Relaxed structures: Fm-3m SnF3(110) on P63/mmc WSe2(0001)

2 cells of SnF3(110) on 11 of WSe2(0001), with [001] along [5-4-10]; the film is strained by +1.8% and −4.5% in the plane and +2.7% along its normal. The learned potential PET-MAD placed the film on the substrate, for up to three pairs of terminations. DFT then relaxed up to 6 Å on each side of the interface, with the rest of the substrate held and the rest of the film rigid, and the same atoms of each slab alone.

The interface (72 F, 88 Se, 24 Sn and 44 W atoms), relaxed in r2SCAN+rVV10:
228
Lattice="-1.6497 8.5719 0 -11.5476 -2.8573 0 0 0 57.6" pbc="T T F"
Se -9.892 -1.912 7.218
Se -11.541 0.946 7.218
Se -8.242 0.946 7.218
Se -4.943 0.946 7.218
Se -1.643 0.946 7.218
Se -9.892 3.803 7.218
Se -6.592 3.803 7.218
Se -3.293 3.803 7.218
Se -8.242 6.66 7.218
Se -4.943 6.66 7.218
Se -1.643 6.66 7.218
W -11.544 -0.959 8.882
W -8.245 -0.959 8.882
W -4.945 -0.959 8.882
W -9.894 1.898 8.882
W -6.595 1.898 8.882
W -3.296 1.898 8.882
W -11.544 4.755 8.882
W -8.245 4.755 8.882
W -4.945 4.755 8.882
W -1.646 4.755 8.882
W -3.296 7.613 8.882
Se -9.894 -1.912 10.542
Se -11.544 0.945 10.542
Se -8.245 0.945 10.542
Se -4.945 0.945 10.542
Se -1.646 0.945 10.542
Se -9.894 3.803 10.542
Se -6.595 3.802 10.542
Se -3.296 3.802 10.542
Se -8.245 6.66 10.542
Se -4.945 6.66 10.542
Se -1.646 6.66 10.542
Se -11.548 -0.952 13.858
Se -8.248 -0.952 13.858
Se -4.949 -0.952 13.858
Se -9.898 1.905 13.858
Se -6.599 1.905 13.858
Se -3.299 1.905 13.858
Se -11.548 4.762 13.858
Se -8.248 4.762 13.858
Se -4.949 4.762 13.858
Se -1.65 4.762 13.858
Se -3.299 7.619 13.858
W -9.898 -1.905 15.524
W -11.548 0.952 15.524
W -8.248 0.952 15.524
W -4.949 0.952 15.524
W -1.65 0.952 15.524
W -9.898 3.81 15.524
W -6.599 3.81 15.524
W -3.299 3.81 15.524
W -8.248 6.667 15.524
W -4.949 6.667 15.524
W -1.65 6.667 15.524
Se -11.548 -0.952 17.191
Se -8.248 -0.952 17.191
Se -4.949 -0.952 17.191
Se -9.898 1.905 17.191
Se -6.599 1.905 17.191
Se -3.299 1.905 17.191
Se -11.548 4.762 17.191
Se -8.248 4.762 17.191
Se -4.949 4.762 17.191
Se -1.65 4.762 17.191
Se -3.299 7.619 17.191
Se -9.898 -1.905 20.4
Se -11.548 0.952 20.4
Se -8.248 0.952 20.4
Se -4.949 0.952 20.4
Se -1.65 0.952 20.4
Se -9.898 3.81 20.4
Se -6.599 3.81 20.4
Se -3.299 3.81 20.4
Se -8.248 6.667 20.4
Se -4.949 6.667 20.4
Se -1.65 6.667 20.4
W -11.548 -0.952 22.066
W -8.248 -0.952 22.066
W -4.949 -0.952 22.066
W -9.898 1.905 22.066
W -6.599 1.905 22.066
W -3.299 1.905 22.066
W -11.548 4.762 22.066
W -8.248 4.762 22.066
W -4.949 4.762 22.066
W -1.65 4.762 22.066
W -3.299 7.619 22.066
Se -9.898 -1.905 23.732
Se -11.548 0.952 23.732
Se -8.248 0.952 23.732
Se -4.949 0.952 23.732
Se -1.65 0.952 23.732
Se -9.898 3.81 23.732
Se -6.599 3.81 23.732
Se -3.299 3.81 23.732
Se -8.248 6.667 23.732
Se -4.949 6.667 23.732
Se -1.65 6.667 23.732
Se -11.535 -0.966 26.979
Se -8.234 -0.967 26.979
Se -4.929 -0.966 26.983
Se -9.882 1.888 26.991
Se -6.581 1.882 26.986
Se -3.285 1.888 26.989
Se -11.536 4.742 26.989
Se -8.235 4.74 26.986
Se -4.933 4.745 26.992
Se -1.635 4.746 26.994
Se -3.285 7.602 26.991
W -9.887 -1.919 28.647
W -8.229 6.653 28.644
W -11.532 0.93 28.655
W -8.229 0.934 28.656
W -4.934 0.932 28.66
W -1.631 0.939 28.654
W -9.887 3.792 28.658
W -6.584 3.782 28.651
W -3.283 3.79 28.658
W -4.939 6.653 28.658
W -1.637 6.65 28.661
Se -11.529 -0.971 30.318
Se -8.232 -0.979 30.303
Se -4.941 -0.972 30.326
Se -9.883 1.883 30.322
Se -6.581 1.884 30.329
Se -3.28 1.885 30.319
Se -8.227 4.749 30.31
Se -4.94 4.74 30.315
Se -1.632 4.743 30.327
Se -11.536 4.755 30.324
Se -3.288 7.609 30.325
F -9.839 -0.808 32.946
F -6.938 -0.138 32.986
F -4.012 0.395 33.03
F -1.175 1.093 33
F -3.151 3.103 33.535
F -8.924 1.777 33.585
Sn -3.491 5.227 33.746
Sn -9.359 3.882 33.771
Sn -8.481 -0.142 34.106
Sn -2.699 1.209 34.146
F -8.096 -1.804 35.025
F -7.686 3.944 34.973
F -1.862 5.276 34.998
F -2.311 -0.331 35.247
F -4.688 4.645 35.331
F -4.279 1.649 35.443
F -10.45 3.242 35.405
F -10.034 0.24 35.467
F -7.325 0.929 35.499
F -1.514 2.366 35.451
F -11.027 -2.29 35.981
F -5.275 -0.871 35.959
Sn -6.482 4.97 36.639
Sn -11.457 -0.565 36.694
Sn -5.681 0.854 36.688
Sn -12.273 3.531 36.654
F -11.833 1.334 37.101
F -6.087 2.757 37.068
F -10.052 -0.657 38.064
F -6.926 0.172 38.069
F -4.278 0.771 38.064
F -1.152 1.6 38.069
F -8.002 4.344 38.34
F -2.228 5.773 38.34
F -10.65 3.748 38.357
F -4.876 5.176 38.357
Sn -8.491 -0.243 39.785
Sn -2.717 1.186 39.785
F -8.917 2.097 39.781
F -3.143 3.526 39.781
Sn -9.316 4.043 39.784
Sn -3.542 5.472 39.784
F -9.707 5.992 39.788
F -3.934 7.42 39.788
F -10.637 3.743 41.223
F -7.989 4.343 41.218
F -4.864 5.172 41.223
F -2.216 5.772 41.218
F -10.064 -0.656 41.494
F -6.938 0.176 41.511
F -4.29 0.773 41.494
F -1.164 1.605 41.511
Sn -11.378 -0.957 42.938
Sn -5.604 0.472 42.938
F -11.769 0.991 42.941
F -5.996 2.42 42.941
Sn -12.203 3.329 42.938
Sn -6.429 4.757 42.938
F -12.629 5.669 42.934
F -6.855 7.098 42.934
F -10.052 -0.657 44.371
F -6.926 0.172 44.376
F -4.278 0.771 44.371
F -1.152 1.6 44.376
F -8.002 4.344 44.647
F -2.228 5.773 44.647
F -10.65 3.748 44.665
F -4.876 5.176 44.665
F -8.874 1.883 45.884
F -3.1 3.312 45.884
Sn -8.46 -0.462 46.119
Sn -2.686 0.967 46.119
Sn -9.266 3.798 46.076
Sn -3.492 5.227 46.076
F -9.704 5.635 46.539
F -3.93 7.064 46.539
F -10.356 -0.632 47.338
F -4.582 0.797 47.338
F -7.64 3.922 47.272
F -1.866 5.351 47.272
F -10.689 3.2 47.398
F -4.915 4.629 47.398
F -7.325 0.189 48.049
F -1.551 1.618 48.049
F -12.615 5.079 48.247
F -6.841 6.507 48.247
Sn -12.22 3.214 48.861
Sn -6.447 4.642 48.861
F -11.772 1.264 48.992
F -5.998 2.692 48.992
Sn -11.34 -1.102 49.085
Sn -5.567 0.327 49.085
F -8.037 4.541 49.905
F -2.264 5.97 49.905
F -10.923 3.775 50.129
F -5.149 5.204 50.129

The strained slab of Fm-3m SnF3(110) alone (72 F and 24 Sn atoms), relaxed in r2SCAN+rVV10:
96
Lattice="-1.6497 8.5719 0 -11.5476 -2.8573 0 0 0 30.72" pbc="T T F"
F -9.665 -0.978 6.7
F -3.881 0.42 6.712
F -6.831 -0.239 6.916
F -1.049 1.163 6.93
F -8.897 1.639 7.517
F -3.117 3.049 7.509
Sn -9.266 3.766 7.652
Sn -3.487 5.174 7.651
Sn -8.419 -0.299 7.958
Sn -2.64 1.114 7.968
F -7.589 3.867 8.816
F -1.813 5.282 8.818
F -8.049 -1.974 8.873
F -2.273 -0.548 8.904
F -10.03 -0.005 9.291
F -4.256 1.422 9.292
F -10.362 3.256 9.312
F -4.586 4.667 9.31
F -7.298 0.742 9.41
F -1.523 2.173 9.41
F -11.017 -2.484 9.975
F -5.246 -1.057 9.975
Sn -11.426 -0.71 10.591
Sn -5.653 0.717 10.591
Sn -12.224 3.437 10.557
Sn -6.447 4.864 10.557
F -11.796 1.211 10.918
F -6.026 2.638 10.916
F -10.035 -0.725 11.982
F -6.909 0.103 11.987
F -4.261 0.703 11.982
F -1.135 1.532 11.987
F -10.633 3.68 12.276
F -7.986 4.276 12.258
F -4.859 5.108 12.276
F -2.212 5.705 12.258
Sn -8.475 -0.311 13.703
Sn -2.701 1.118 13.703
F -8.901 2.029 13.699
F -3.127 3.458 13.699
Sn -9.299 3.975 13.703
Sn -3.526 5.404 13.703
F -9.691 5.923 13.706
F -3.917 7.352 13.706
F -10.621 3.675 15.141
F -7.973 4.275 15.136
F -4.847 5.104 15.141
F -2.199 5.703 15.136
F -10.048 -0.724 15.412
F -6.921 0.108 15.429
F -4.274 0.705 15.412
F -1.148 1.537 15.429
Sn -11.361 -1.025 16.856
Sn -5.588 0.404 16.856
F -11.753 0.923 16.86
F -5.979 2.352 16.86
Sn -12.186 3.261 16.857
Sn -6.412 4.689 16.857
F -12.612 5.601 16.853
F -6.839 7.03 16.853
F -10.035 -0.725 18.29
F -6.909 0.103 18.294
F -4.261 0.703 18.29
F -1.135 1.532 18.294
F -10.633 3.68 18.583
F -7.986 4.276 18.566
F -4.859 5.108 18.583
F -2.212 5.705 18.566
F -8.858 1.815 19.802
F -3.084 3.244 19.802
Sn -8.444 -0.53 20.037
Sn -2.67 0.899 20.037
Sn -9.249 3.73 19.995
Sn -3.476 5.159 19.995
F -9.687 5.567 20.457
F -3.914 6.996 20.457
F -7.624 3.854 21.19
F -1.85 5.283 21.19
F -10.34 -0.7 21.256
F -4.566 0.729 21.256
F -10.673 3.132 21.317
F -4.899 4.561 21.317
F -7.308 0.121 21.967
F -1.535 1.55 21.967
F -12.598 5.01 22.166
F -6.824 6.439 22.166
Sn -12.204 3.146 22.779
Sn -6.43 4.574 22.779
F -11.756 1.195 22.91
F -5.982 2.624 22.91
Sn -11.324 -1.17 23.003
Sn -5.55 0.259 23.003
F -8.021 4.473 23.823
F -2.247 5.902 23.823
F -10.906 3.707 24.047
F -5.132 5.136 24.047
